Relaxed surfaces of Ba3PFO2N2 (C2/c)

Miller indices refer to the conventional cell with roughly a = 12.8 Å, b = 8.0 Å, c = 7.2 Å, beta = 123.3°. A slab's termination, or an adsorbate's site, needn't be the most stable one. Unless it was free, the lattice is the bulk crystal's, which may come from another functional.

A (10-1) slab (18 Ba, 6 F, 12 N, 12 O and 6 P atoms), relaxed in r2SCAN:
54
Lattice="7.9671 0 0 0 10.7431 0 0 0 25.522" pbc="T T F"
Ba 1.129 2.58 7.868
Ba 2.855 7.952 7.868
O 2.798 4.81 8.274
O 1.185 10.182 8.274
N 3.202 1.153 8.529
N 0.782 6.525 8.529
F 6.404 2.61 9.018
F 5.547 7.981 9.018
P 2.266 0.066 9.264
Ba 5.422 0.05 9.329
P 1.717 5.438 9.264
Ba 6.529 5.422 9.329
N 0.951 4.207 9.992
N 3.032 9.578 9.992
O 1.366 0.877 10.33
O 2.618 6.249 10.33
Ba 3.56 3.069 10.415
Ba 0.424 8.441 10.415
Ba 7.497 2.444 11.466
Ba 4.453 7.815 11.466
O 5.272 4.684 11.746
O 6.678 10.056 11.746
N 4.869 1.185 11.912
N 7.082 6.557 11.912
Ba 2.507 0.078 12.761
P 5.683 0.078 12.761
F 1.992 2.764 12.761
Ba 1.476 5.449 12.761
P 6.268 5.449 12.761
F 1.992 8.135 12.761
N 7.082 4.342 13.61
N 4.869 9.714 13.61
O 6.678 0.843 13.776
O 5.272 6.215 13.776
Ba 4.453 3.084 14.056
Ba 7.497 8.455 14.056
Ba 0.424 2.458 15.107
Ba 3.56 7.829 15.107
O 2.618 4.65 15.192
O 1.366 10.021 15.192
N 3.032 1.321 15.53
N 0.951 6.692 15.53
Ba 5.422 0.105 16.193
Ba 6.529 5.477 16.193
P 2.266 0.09 16.258
P 1.717 5.461 16.258
F 5.547 2.918 16.504
F 6.404 8.289 16.504
N 0.782 4.374 16.993
N 3.202 9.746 16.993
O 1.185 0.717 17.248
O 2.798 6.088 17.248
Ba 2.855 2.947 17.654
Ba 1.129 8.319 17.654

A (111) slab (18 Ba, 6 F, 12 N, 12 O and 6 P atoms), relaxed in r2SCAN:
54
Lattice="7.5646 0 0 0.8462 10.6818 0 0 0 26.7659" pbc="T T F"
Ba 2.901 0.421 8.117
Ba 5.399 6.277 8.145
O 3.762 8.319 8.365
N 4.933 1.709 8.893
Ba 7.273 2.974 9.327
F 7.747 5.641 9.346
N 2.424 2.758 9.385
O 4.661 4.274 9.458
F 0.277 0.367 9.618
N 6.097 8.32 9.602
P 4.026 2.795 9.651
P 4.506 8.488 9.802
Ba 1.274 8.383 9.935
N 3.918 9.797 10.516
O 3.965 7.167 10.555
Ba 5.491 0.082 11.121
O 4.203 2.597 11.244
Ba 2.443 5.018 11.219
Ba 1.804 1.223 11.743
Ba 6.342 6.051 11.773
O 7.438 3.414 11.988
N 1.201 7.14 12.417
O 0.995 9.723 12.633
Ba 3.676 8.554 13.018
N 6.399 8.321 13.229
P 8.006 8.322 13.218
F 3.763 0.538 13.383
F 4.186 5.879 13.383
P 0.366 3.436 13.548
N 1.973 3.437 13.537
Ba 4.695 3.205 13.748
O 7.377 2.035 14.133
N 7.17 4.618 14.349
O 0.933 8.344 14.777
Ba 2.029 5.707 14.993
Ba 6.567 10.535 15.023
Ba 5.928 6.74 15.547
O 4.168 9.162 15.522
Ba 2.034 0.995 15.645
N 4.453 1.961 16.25
O 4.406 4.591 16.211
Ba 7.097 3.375 16.831
P 3.865 3.27 16.964
F 7.248 0.709 17.148
P 4.345 8.963 17.115
N 2.274 3.438 17.164
O 3.71 7.484 17.308
F 0.624 6.117 17.42
Ba 1.099 8.784 17.439
N 5.947 9 17.381
N 3.438 10.049 17.872
O 4.609 3.439 18.401
Ba 4.624 0.655 18.648
Ba 2.972 5.481 18.621

A (110) slab (24 Ba, 8 F, 16 N, 16 O and 8 P atoms), relaxed in r2SCAN:
72
Lattice="7.5646 0 0 0.866 12.6686 0 0 0 28.5987" pbc="T T F"
F 2.728 11.496 8.038
O 2.797 2.074 8.779
O 6.943 8.274 8.787
Ba 0.337 0.599 8.891
Ba 4.536 6.935 8.978
O 2.795 4.587 9.343
O 6.942 10.803 9.357
N 0.557 3.15 9.714
Ba 4.648 12.231 9.686
P 2.182 3.145 9.775
N 4.762 9.327 9.804
P 6.389 9.364 9.816
Ba 1.935 9.75 9.794
Ba 5.24 3.328 9.913
Ba 0.531 6.02 9.857
F 5.881 1.02 10.958
N 5.587 5.776 10.979
F 2.586 7.375 10.996
N 2.173 12.168 11.056
N 2.841 2.842 11.249
N 7.088 9.067 11.26
Ba 0.489 2.288 12.291
Ba 4.668 8.681 12.346
P 6.296 5.354 12.386
Ba 7.279 11.472 12.424
P 2.931 11.718 12.418
N 4.543 11.664 12.424
Ba 3.093 5.162 12.497
N 7.905 5.371 12.462
O 5.74 3.876 12.736
O 2.348 10.266 12.83
Ba 4.105 1.585 13.271
Ba 0.786 7.983 13.298
O 1.592 0.005 13.631
O 5.708 6.263 13.574
F 2.101 3.169 14.288
F 6.33 9.499 14.311
O 2.722 6.405 15.025
O 6.839 12.664 14.967
Ba 7.645 4.686 15.301
Ba 4.326 11.084 15.328
O 6.082 2.403 15.769
O 2.69 8.793 15.863
N 0.525 7.298 16.137
Ba 5.337 7.507 16.102
N 3.887 1.004 16.175
P 5.5 0.951 16.18
Ba 1.151 1.197 16.175
P 2.135 7.315 16.213
Ba 3.762 3.987 16.252
Ba 7.941 10.381 16.308
N 1.342 3.602 17.339
N 5.59 9.826 17.349
N 6.258 0.5 17.543
F 5.845 5.294 17.602
N 2.843 6.893 17.62
F 2.549 11.649 17.641
Ba 7.9 6.648 18.741
Ba 3.19 9.341 18.686
Ba 6.496 2.919 18.805
P 2.041 3.305 18.783
N 3.668 3.342 18.795
P 6.249 9.524 18.823
Ba 3.782 0.438 18.912
N 7.874 9.518 18.884
O 1.489 1.866 19.242
O 5.636 8.082 19.256
Ba 3.895 5.734 19.62
Ba 8.094 12.07 19.707
O 1.487 4.395 19.812
O 5.634 10.594 19.82
F 5.702 1.173 20.561

A (110) slab (36 Ba, 12 F, 24 N, 24 O and 12 P atoms), relaxed in r2SCAN with the first 46 atoms held:
108
Lattice="7.5646 0 0 0.866 12.6686 0 0 0 34.998" pbc="T T F"
Ba 4.155 1.646 13.329
Ba 0.806 7.981 13.329
O 5.754 6.307 13.68
O 2.404 12.642 13.68
F 2.108 3.167 14.299
F 6.323 9.501 14.299
O 6.026 0.027 14.918
O 2.677 6.361 14.918
Ba 7.625 4.688 15.27
Ba 4.276 11.022 15.27
O 6.059 2.416 15.768
O 2.71 8.751 15.768
N 3.896 0.95 16.118
P 5.516 0.943 16.148
N 0.547 7.284 16.118
P 2.166 7.277 16.148
Ba 1.148 1.21 16.166
Ba 5.363 7.545 16.166
Ba 3.725 4.049 16.325
Ba 7.94 10.383 16.325
N 6.264 0.476 17.506
N 1.321 3.64 17.492
F 5.9 5.225 17.499
N 2.914 6.81 17.506
N 5.536 9.975 17.492
F 2.551 11.559 17.499
Ba 3.86 0.067 18.673
Ba 0.51 6.402 18.673
Ba 6.437 2.906 18.832
Ba 3.087 9.24 18.832
P 2.069 3.173 18.85
N 3.688 3.166 18.88
P 6.284 9.507 18.85
N 7.903 9.501 18.88
O 1.525 1.7 19.23
O 5.74 8.034 19.23
Ba 4.175 5.762 19.728
Ba 8.39 12.097 19.728
O 1.558 4.089 20.08
O 5.773 10.423 20.08
F 5.477 0.949 20.699
F 2.127 7.283 20.699
O 6.046 4.143 21.318
O 2.697 10.477 21.318
Ba 3.429 2.47 21.669
Ba 7.645 8.804 21.669
F 2.731 11.528 8.069
O 2.797 2.112 8.786
O 6.926 8.29 8.793
Ba 0.329 0.625 8.902
Ba 4.528 6.965 9
O 2.79 4.618 9.384
O 6.938 10.823 9.376
N 0.555 3.173 9.737
Ba 4.643 12.273 9.724
P 2.181 3.167 9.796
N 4.757 9.35 9.821
P 6.385 9.382 9.829
Ba 1.936 9.782 9.832
Ba 0.512 6.052 9.894
Ba 5.239 3.37 9.956
F 5.885 1.055 10.97
F 2.578 7.391 10.992
N 5.554 5.837 11.061
N 2.162 12.217 11.083
N 2.842 2.846 11.266
N 7.087 9.071 11.268
Ba 0.501 2.281 12.3
P 6.285 5.4 12.449
Ba 4.676 8.66 12.356
Ba 7.269 11.482 12.43
P 2.918 11.743 12.437
Ba 3.078 5.177 12.494
N 7.895 5.387 12.487
N 4.532 11.715 12.457
O 5.727 3.924 12.806
O 2.361 10.268 12.802
O 1.875 0.182 22.196
O 6.073 6.526 22.192
P 5.515 5.05 22.549
N 3.905 5.063 22.511
Ba 1.157 5.274 22.504
N 8.134 11.404 22.541
Ba 7.124 1.79 22.642
P 2.183 11.375 22.561
Ba 5.397 11.637 22.568
Ba 3.734 8.169 22.698
N 4.713 1.379 23.73
N 1.393 7.604 23.732
N 6.246 4.613 23.937
N 2.939 10.902 23.915
F 1.657 3.059 24.006
F 5.915 9.395 24.028
Ba 6.561 7.08 25.042
Ba 3.724 4.398 25.104
Ba 2.299 0.668 25.166
P 5.414 1.068 25.169
N 7.043 1.1 25.177
P 2.054 7.283 25.202
N 3.68 7.277 25.261
Ba 8.022 10.846 25.274
O 1.445 5.832 25.614
O 5.728 12.296 25.622
Ba 7.272 3.485 25.998
Ba 3.906 9.825 26.096
O 4.873 2.16 26.205
O 1.438 8.339 26.212
F 2.37 11.591 26.929

A (111) slab (30 Ba, 10 F, 20 N, 20 O and 10 P atoms), relaxed in r2SCAN with the first 34 atoms held:
90
Lattice="7.5646 0 0 0.8462 10.6818 0 0 0 34.3555" pbc="T T F"
P 0.355 3.426 13.53
N 1.974 3.403 13.511
Ba 4.723 3.223 13.705
O 7.375 2.019 14.109
N 7.171 4.614 14.338
O 0.963 8.335 14.769
Ba 2.01 5.64 15.028
Ba 6.656 10.584 15.071
Ba 2.146 1.046 15.533
Ba 5.911 6.785 15.49
O 4.04 9.033 15.792
N 4.55 2.072 16.223
O 4.345 4.667 16.451
Ba 6.998 3.463 16.856
P 3.801 3.26 17.03
N 2.182 3.283 17.05
F 7.535 0.807 17.178
F 7.958 6.148 17.178
P 4.55 9.036 17.325
N 6.169 9.013 17.305
Ba 1.353 8.833 17.5
O 4.006 7.63 17.904
N 3.802 10.224 18.132
O 4.312 3.263 18.563
Ba 5.36 0.569 18.823
Ba 2.441 5.512 18.866
Ba 1.695 1.713 19.284
Ba 6.341 6.656 19.328
O 7.389 3.962 19.587
N 1.18 7.682 20.018
O 0.976 10.277 20.246
Ba 3.629 9.073 20.651
N 6.378 8.893 20.845
P 7.997 8.87 20.825
Ba 2.905 0.394 8.132
Ba 5.397 6.271 8.157
O 3.751 8.29 8.414
N 4.931 1.698 8.886
Ba 7.268 2.961 9.316
F 7.742 5.63 9.349
N 2.42 2.74 9.382
O 4.653 4.263 9.463
F 0.28 0.357 9.615
P 4.022 2.78 9.647
N 6.092 8.3 9.632
P 4.503 8.469 9.848
Ba 1.277 8.379 9.952
O 3.966 7.16 10.618
N 3.919 9.783 10.554
Ba 5.498 0.066 11.143
O 4.201 2.569 11.238
Ba 2.428 5.013 11.22
Ba 1.806 1.211 11.73
Ba 6.34 6.066 11.771
O 7.423 3.414 11.973
N 1.182 7.146 12.404
O 1.006 9.727 12.637
Ba 3.66 8.558 13.088
P 8.011 8.328 13.232
N 6.397 8.352 13.253
F 3.805 0.506 13.407
F 4.176 5.886 13.415
F 3.7 1.108 20.948
F 4.176 6.41 20.941
N 1.954 3.944 21.103
P 0.34 3.968 21.123
Ba 4.691 3.739 21.267
O 7.346 2.569 21.719
N 7.169 5.15 21.952
O 0.929 8.883 22.383
Ba 5.699 0.404 22.626
Ba 2.011 6.231 22.585
Ba 5.923 7.284 23.136
O 4.151 9.728 23.117
Ba 2.007 1.549 23.213
O 4.386 5.136 23.737
N 4.433 2.513 23.802
Ba 7.074 3.918 24.404
P 3.848 3.827 24.508
F 7.225 1.258 24.741
N 2.26 3.996 24.724
P 4.329 9.517 24.708
O 3.699 8.033 24.893
F 0.61 6.666 25.006
Ba 1.084 9.335 25.04
N 5.931 9.556 24.973
N 3.42 10.598 25.47
O 4.601 4.007 25.942
Ba 4.6 1.221 26.223
Ba 2.954 6.026 26.199

A (10-1) slab (30 Ba, 10 F, 20 N, 20 O and 10 P atoms), relaxed in r2SCAN with the first 30 atoms held:
90
Lattice="7.9671 0 0 0 10.7431 0 0 0 32.687" pbc="T T F"
N 7.112 4.291 13.534
N 4.839 9.663 13.534
O 6.667 0.8 13.803
O 5.283 6.172 13.803
Ba 4.541 3.079 14.039
Ba 7.41 8.451 14.039
Ba 0.558 2.479 15.065
Ba 3.426 7.85 15.065
O 2.684 4.758 15.301
O 1.3 10.13 15.301
N 3.128 1.267 15.571
N 0.856 6.639 15.571
P 2.301 0.109 16.343
Ba 5.445 0.109 16.343
F 5.975 2.795 16.343
P 1.683 5.481 16.343
Ba 6.505 5.481 16.343
F 5.975 8.166 16.343
N 0.856 4.322 17.116
N 3.128 9.694 17.116
O 1.3 0.832 17.386
O 2.684 6.203 17.386
Ba 3.426 3.111 17.622
Ba 0.558 8.482 17.622
Ba 7.41 2.51 18.648
Ba 4.541 7.882 18.648
O 5.283 4.789 18.884
O 6.667 10.161 18.884
N 4.839 1.298 19.153
N 7.112 6.67 19.153
Ba 1.136 2.582 7.871
Ba 2.848 7.954 7.871
O 2.815 4.836 8.305
O 1.169 10.208 8.305
N 3.21 1.152 8.529
N 0.774 6.524 8.529
F 6.418 2.593 9.004
F 5.533 7.965 9.004
Ba 5.426 0.042 9.324
P 2.276 0.073 9.279
P 1.707 5.444 9.279
Ba 6.525 5.413 9.324
N 0.943 4.204 9.989
N 3.041 9.575 9.989
O 1.41 0.894 10.364
Ba 3.56 3.07 10.421
O 2.573 6.265 10.364
Ba 0.424 8.442 10.421
Ba 7.503 2.418 11.459
Ba 4.447 7.79 11.459
O 5.264 4.705 11.733
O 6.687 10.076 11.733
N 4.872 1.205 11.936
N 7.078 6.576 11.936
Ba 2.52 0.084 12.785
P 5.675 0.067 12.764
F 2.055 2.793 12.791
P 6.275 5.438 12.764
Ba 1.464 5.455 12.785
F 1.928 8.165 12.791
Ba 2.52 0.134 19.902
P 5.675 0.151 19.923
F 1.928 2.796 19.896
Ba 1.464 5.506 19.902
P 6.275 5.523 19.923
F 2.055 8.168 19.896
N 7.078 4.385 20.751
N 4.872 9.756 20.751
O 6.687 0.885 20.954
O 5.264 6.256 20.954
Ba 4.447 3.172 21.228
Ba 7.503 8.543 21.228
Ba 0.424 2.52 22.266
O 2.573 4.696 22.323
Ba 3.56 7.891 22.266
O 1.41 10.067 22.323
N 3.041 1.386 22.698
N 0.943 6.758 22.698
P 2.276 0.145 23.408
Ba 5.426 0.176 23.363
P 1.707 5.517 23.408
Ba 6.525 5.548 23.363
F 5.533 2.996 23.683
F 6.418 8.368 23.683
N 0.774 4.437 24.158
N 3.21 9.809 24.158
O 1.169 0.754 24.382
O 2.815 6.125 24.382
Ba 2.848 3.007 24.816
Ba 1.136 8.379 24.816
